Relaxed point defects in WMoO6 (Amm2)

Each is one defect in a periodic cell, named by the atoms that it adds and removes. Nearby atoms may have rearranged, and its site needn't be the most stable one. Unless it was free, the lattice is the bulk crystal's, which may come from another functional.

Zr in place of one Mo atom (Mo7O48W8Zr, charge -2), loosely relaxed in r2SCAN:
64
Lattice="-7.3635 5.5122 -5.5589 -7.3635 5.5122 5.5589 7.3635 5.5122 -5.5589" pbc="T T T"
O -0.259 9.587 -9.527
O 1.794 8.42 -8.091
O -1.864 8.13 -7.868
Mo -3.723 8.312 -7.581
Mo -3.738 13.751 -7.577
O 0.193 6.883 -6.747
O -0.041 9.681 -6.732
O 3.532 6.978 -6.532
O -3.681 9.691 -6.542
O -3.674 12.435 -6.457
O -3.896 7.022 -6.441
W -0.016 11.024 -5.582
O -1.746 5.478 -5.522
O -5.524 11.028 -5.231
O -1.855 11.017 -5.191
O 1.872 5.542 -4.972
Mo 3.74 5.507 -4.875
O -5.689 5.547 -4.803
Zr -3.651 5.505 -4.775
Mo -3.691 11.006 -4.773
O -7.661 6.965 -3.968
O -7.366 12.416 -3.958
O -0.148 4.094 -3.949
O -0.198 6.938 -3.942
O -7.371 9.645 -3.947
O 0.005 9.637 -3.949
O 3.888 4.133 -3.811
O -3.706 9.629 -3.75
O 3.926 6.816 -3.742
O -3.708 12.301 -3.653
O -3.452 3.943 -3.613
O -3.408 6.976 -3.51
W -7.417 8.277 -2.812
W -0.053 8.283 -2.798
W -7.404 13.775 -2.816
O 1.873 2.91 -2.586
O -5.573 8.078 -2.551
O 1.868 8.07 -2.596
O -1.779 2.601 -2.25
O -9.227 8.44 -2.279
O -1.782 8.46 -2.224
Mo -3.714 2.868 -2.059
Mo -3.73 8.163 -2.047
O 0.246 1.362 -1.182
O 0.01 4.163 -1.166
O -7.417 6.861 -1.169
O -0.006 6.862 -1.167
O -7.115 9.666 -1.192
O 0.29 9.665 -1.174
O -11.32 9.587 -0.959
O -3.874 9.621 -1.043
O -3.685 4.152 -0.904
O -3.696 6.959 -0.806
W -7.311 11.024 -0.067
W -0.003 5.513 -0.023
O -1.851 11.005 0.009
O -5.522 5.513 0.328
O -1.861 5.512 0.351
Mo -3.691 5.499 0.794
O -7.361 6.906 1.6
O -3.696 4.127 1.842
O -3.7 6.796 1.931
W -7.402 8.255 2.754
W -7.315 5.513 5.507

Zr in place of one Mo atom (Mo7O48W8Zr), loosely relaxed in r2SCAN:
64
Lattice="-7.3635 5.5122 -5.5589 -7.3635 5.5122 5.5589 7.3635 5.5122 -5.5589" pbc="T T T"
O -0.06 9.617 -9.549
O 2.008 8.464 -8.237
O -1.809 8.257 -7.976
Mo -3.702 8.325 -7.631
Mo -3.71 13.616 -7.566
Mo 3.663 8.226 -7.466
O 0.227 6.913 -6.79
O 0.087 9.658 -6.744
O -3.689 9.653 -6.552
O 3.631 6.798 -6.511
O -3.695 7.021 -6.471
O -3.645 12.263 -6.517
W 0.012 10.992 -5.579
O 5.462 5.325 -5.369
O -1.835 10.909 -5.199
O -5.526 10.958 -5.234
Zr -3.706 5.471 -5.087
O -5.702 5.763 -5.071
O 1.868 5.621 -4.975
Mo 3.699 5.465 -4.791
Mo -3.68 10.923 -4.774
O 0.016 4.11 -3.987
O -7.663 6.929 -3.953
O -0.179 6.939 -3.964
O -7.317 12.437 -3.952
O -7.367 9.599 -3.942
O 0.05 9.608 -3.942
O 3.706 4.091 -3.723
O 3.918 6.815 -3.71
O -3.705 9.531 -3.749
O -3.679 12.247 -3.687
O -3.373 6.776 -3.484
O -3.528 5.355 -3.105
W -7.391 8.238 -2.808
W -0.043 8.254 -2.803
W -7.345 13.807 -2.834
O -2.006 2.907 -2.631
O 1.873 8.038 -2.543
O -5.535 8.051 -2.545
O 1.81 2.763 -2.447
O -9.227 8.389 -2.252
O -1.821 8.44 -2.27
Mo -3.719 8.204 -1.972
O -0.175 1.394 -1.24
O -0.075 4.147 -1.185
O -7.402 6.836 -1.152
O -0.021 6.841 -1.154
O -7.088 9.681 -1.221
O 0.222 9.7 -1.211
O -3.917 9.592 -0.933
O -3.666 6.935 -0.823
O -11.313 9.354 -0.772
O -3.697 3.935 -0.698
W -7.284 11.041 -0.113
W -0.012 5.485 -0.022
O -9.071 10.923 0.08
O -5.504 5.535 0.382
O -1.861 5.486 0.407
Mo -3.684 5.483 0.864
O -7.423 6.935 1.601
O -3.676 6.853 1.913
O -3.715 4.193 2.002
W -7.418 8.298 2.724
W -7.398 5.541 5.459

Zr in place of one Mo atom (Mo7O48W8Zr, charge +2), loosely relaxed in r2SCAN:
64
Lattice="-7.3635 5.5122 -5.5589 -7.3635 5.5122 5.5589 7.3635 5.5122 -5.5589" pbc="T T T"
O -0.075 9.615 -9.557
O 2.011 8.492 -8.234
O -1.823 8.279 -8.004
Mo -3.682 8.369 -7.658
Mo -3.682 13.571 -7.603
Mo 3.676 8.229 -7.459
O 0.15 6.896 -6.79
O 0.077 9.651 -6.733
O -3.678 9.693 -6.587
O 3.666 6.82 -6.486
O -3.682 7.053 -6.461
O -3.684 12.273 -6.503
W 0.01 11 -5.581
Zr -3.682 5.47 -5.276
O 1.876 5.483 -5.169
O 5.483 5.496 -5.173
O -5.526 10.945 -5.225
O -1.841 10.95 -5.221
O -5.672 5.545 -5.145
O -1.693 5.552 -5.144
Mo 3.679 5.484 -4.794
Mo -3.687 10.931 -4.758
O 0.061 4.107 -3.99
O -7.437 6.916 -3.972
O 0.079 6.916 -3.975
O -7.38 9.597 -3.927
O 0.02 9.592 -3.937
O -7.295 12.444 -3.949
O 3.68 4.088 -3.758
O -3.683 9.523 -3.762
O 3.678 6.841 -3.705
O -3.689 12.234 -3.645
O -3.68 6.656 -3.402
O -3.678 5.374 -3.079
W -7.367 8.235 -2.808
W 0.006 8.235 -2.813
W -7.329 13.815 -2.839
O -2.014 2.968 -2.664
O -5.467 8.173 -2.495
O -1.894 8.176 -2.501
O 1.822 2.771 -2.445
O -9.223 8.192 -2.406
O 1.857 8.193 -2.405
Mo -3.678 8.285 -1.907
O -0.144 1.379 -1.23
O -0.086 4.128 -1.166
O -7.345 6.841 -1.162
O -0.023 6.829 -1.172
O -7.312 9.663 -1.224
O -0.059 9.658 -1.222
O -3.674 9.712 -0.951
O -11.053 9.368 -0.821
O -3.686 3.962 -0.718
O -3.671 7.028 -0.746
W -7.304 11.039 -0.101
W -0.062 11.036 -0.1
W -0.019 5.485 -0.022
O -5.504 5.514 0.397
O -1.861 5.507 0.401
Mo -3.686 5.472 0.889
O -7.432 6.93 1.617
O -3.686 4.158 1.996
O -3.681 6.815 1.963
W -7.402 8.303 2.725

Zr in place of one Mo atom (Mo7O48W8Zr, charge -1, atomic moments summing to 0.8 μB), loosely relaxed in r2SCAN:
64
Lattice="-7.3635 5.5122 -5.5589 -7.3635 5.5122 5.5589 7.3635 5.5122 -5.5589" pbc="T T T"
O -0.275 9.595 -9.515
O 1.859 8.485 -8.157
O -1.847 8.093 -7.858
Mo -3.712 8.352 -7.615
Mo -3.749 13.777 -7.556
O 0.256 6.907 -6.733
O -0.033 9.677 -6.73
O -3.648 9.735 -6.598
O 3.488 6.967 -6.447
O -3.939 7.078 -6.442
O -3.678 12.493 -6.403
W -0.013 11.023 -5.576
O -5.519 11.008 -5.252
O -1.854 11.032 -5.177
O 1.878 5.512 -4.905
Zr -3.675 5.645 -4.894
O -5.701 5.534 -4.773
Mo 3.745 5.469 -4.835
Mo -3.691 10.996 -4.761
O -0.144 4.107 -3.954
O -7.696 6.971 -3.961
O -0.207 6.951 -3.94
O -7.37 9.65 -3.935
O 0 9.651 -3.933
O -7.332 12.434 -3.944
O 3.939 4.059 -3.826
O -3.705 9.58 -3.795
O -3.516 3.879 -3.72
O 3.956 6.749 -3.688
O -3.735 12.233 -3.576
O -3.384 6.949 -3.511
W -7.429 8.278 -2.806
W -0.06 8.288 -2.79
W -7.401 13.79 -2.809
O 1.873 2.954 -2.611
O -5.571 8.049 -2.568
O 1.871 8.063 -2.599
O -1.851 2.657 -2.345
O -9.228 8.466 -2.253
O -1.79 8.465 -2.212
Mo -3.723 2.79 -1.986
Mo -3.744 8.17 -2.036
O 0.22 1.402 -1.169
O -0.028 4.164 -1.169
O -7.419 6.866 -1.155
O -0.005 6.87 -1.153
O -7.079 9.688 -1.185
O 0.292 9.694 -1.168
O -3.908 9.633 -1.06
O -11.356 9.649 -0.991
O -3.669 4.14 -0.92
O -3.699 6.974 -0.793
W -7.282 11.039 -0.062
W -0.002 5.513 -0.019
O -1.865 10.997 -0.014
O -9.097 10.97 0.054
O -5.52 5.509 0.322
O -1.86 5.535 0.367
Mo -3.69 5.498 0.805
O -7.348 6.927 1.617
O -3.69 4.095 1.808
O -3.717 6.77 1.965
W -7.384 8.284 2.751
W -7.332 5.535 5.509

Zr in place of one Mo atom (Mo7O48W8Zr, charge +1, atomic moments summing to 0.9 μB), loosely relaxed in r2SCAN:
64
Lattice="-7.3635 5.5122 -5.5589 -7.3635 5.5122 5.5589 7.3635 5.5122 -5.5589" pbc="T T T"
O -0.092 9.612 -9.552
O 2.011 8.484 -8.256
O -1.822 8.264 -7.978
Mo -3.712 8.335 -7.663
Mo -3.706 13.561 -7.625
Mo 3.651 8.216 -7.472
O 0.19 6.909 -6.772
O 0.095 9.665 -6.751
O -3.707 6.934 -6.564
O -3.63 12.198 -6.6
O 3.621 6.776 -6.537
O -3.7 9.584 -6.506
W 0.016 10.998 -5.584
O -1.707 5.359 -5.393
Zr -3.711 5.413 -5.283
O -1.838 10.911 -5.217
O -5.517 10.981 -5.247
O -5.686 5.688 -5.011
O 1.868 5.662 -4.951
Mo 3.707 5.501 -4.797
Mo -3.677 10.937 -4.773
O 0.043 4.112 -3.976
O -0.199 6.933 -3.964
O -7.649 6.93 -3.943
O -7.348 9.597 -3.936
O 0.039 9.6 -3.937
O -7.321 12.435 -3.94
O 3.957 6.892 -3.769
O 3.71 4.162 -3.681
O -3.709 9.565 -3.722
O -3.67 12.282 -3.715
O -3.441 6.676 -3.499
O -3.52 5.398 -3.108
W -7.387 8.241 -2.801
W -0.046 8.246 -2.805
W -7.354 13.81 -2.832
O -2.017 2.947 -2.637
O -5.487 8.038 -2.585
O 1.87 8.005 -2.587
O 1.819 2.766 -2.462
O -9.22 8.395 -2.257
O -1.876 8.407 -2.315
Mo -3.737 8.278 -1.923
O -0.135 1.394 -1.215
O -0.058 4.152 -1.184
O -7.385 6.85 -1.151
O -0.035 6.852 -1.156
O -7.062 9.683 -1.208
O 0.224 9.693 -1.217
O -3.961 9.626 -0.871
O -3.665 6.96 -0.83
O -11.357 9.268 -0.774
O -3.715 3.928 -0.705
W -7.271 11.038 -0.093
W -0.027 11.038 -0.089
W -0.007 5.491 -0.022
O -1.898 10.839 0.183
O -5.508 5.537 0.382
O -1.859 5.474 0.394
Mo -3.681 5.487 0.86
O -7.44 6.938 1.611
O -3.673 6.885 1.867
O -3.715 4.225 2.03
W -7.429 8.301 2.73
